Relaxed surfaces of IrRhB2 (Pmma)

Miller indices refer to the conventional cell with roughly a = 4.1 Å, b = 3.4 Å, c = 5.9 Å. A slab's termination, or an adsorbate's site, needn't be the most stable one. Unless it was free, the lattice is the bulk crystal's, which may come from another functional.

A (111) slab with NH3 added as an adsorbate (B32H3Ir16NRh16), relaxed in r2SCAN with the first 34 atoms held:
68
Lattice="-3.1318 6.4476 0 -7.5164 -6.4476 0 0 0 23.9165" pbc="T T F"
B -6.97 0.545 6.353
B -1.646 0.545 6.353
Rh -4.649 -2.027 6.941
Rh -2.457 4.421 6.941
Ir -8.764 1.189 6.986
Ir -3.44 1.189 6.986
B -6.464 -3.19 7.11
B -5.407 0.016 7.113
B -0.083 0.016 7.113
B -4.272 3.258 7.11
Rh -8.267 -4.326 7.331
Rh -6.075 2.121 7.331
Ir -7.258 -1.225 7.367
Ir -1.934 -1.225 7.367
B -4.897 -3.697 8.235
B -9.21 -0.529 8.207
B -3.886 -0.529 8.207
B -2.705 2.751 8.235
Rh -6.733 -3.131 9.309
Ir -5.637 0.11 9.317
Ir -0.313 0.11 9.317
Rh -4.541 3.317 9.309
B -7.516 -1.065 9.511
B -2.192 -1.065 9.511
B -6.42 2.159 9.511
B -1.096 2.159 9.511
Ir -9.395 -2.24 9.705
Ir -4.071 -2.24 9.705
Rh -8.299 1.001 9.713
Rh -2.975 1.001 9.713
B -7.047 -4.821 10.708
B -5.95 -1.597 10.708
B -4.854 1.626 10.708
B -3.758 4.85 10.708
Ir -7.816 -0.962 11.696
Ir -2.488 -0.956 11.692
Rh -6.692 2.237 11.741
Rh -1.376 2.239 11.684
B -4.331 -2.131 11.928
B -8.578 1.072 11.924
B -3.233 1.077 11.92
B -2.135 4.295 11.933
Ir -6.225 -3.302 12.046
Rh -10.463 -0.085 12.106
Rh -5.141 -0.074 12.107
Ir -4.038 3.142 12.054
B -8.055 -2.726 13.148
B -5.888 3.751 13.125
B -6.965 0.553 13.157
B -1.609 0.561 13.193
Ir -4.726 -2.076 14.075
Rh -8.855 1.243 14.07
Rh -3.496 1.244 14.069
Ir -2.52 4.344 14.08
B -4.324 3.233 14.238
B -6.516 -3.22 14.254
B -5.422 0.02 14.298
B -0.099 0.032 14.309
Ir -8.32 -4.378 14.437
Rh -7.364 -1.126 14.437
Rh -2.035 -1.129 14.434
Ir -6.12 2.06 14.461
B -9.184 -0.522 15.047
B -3.843 -0.517 15.055
N -6.111 2.093 16.601
H -6.86 1.499 16.94
H -6.288 3.043 16.911
H -5.229 1.772 16.985
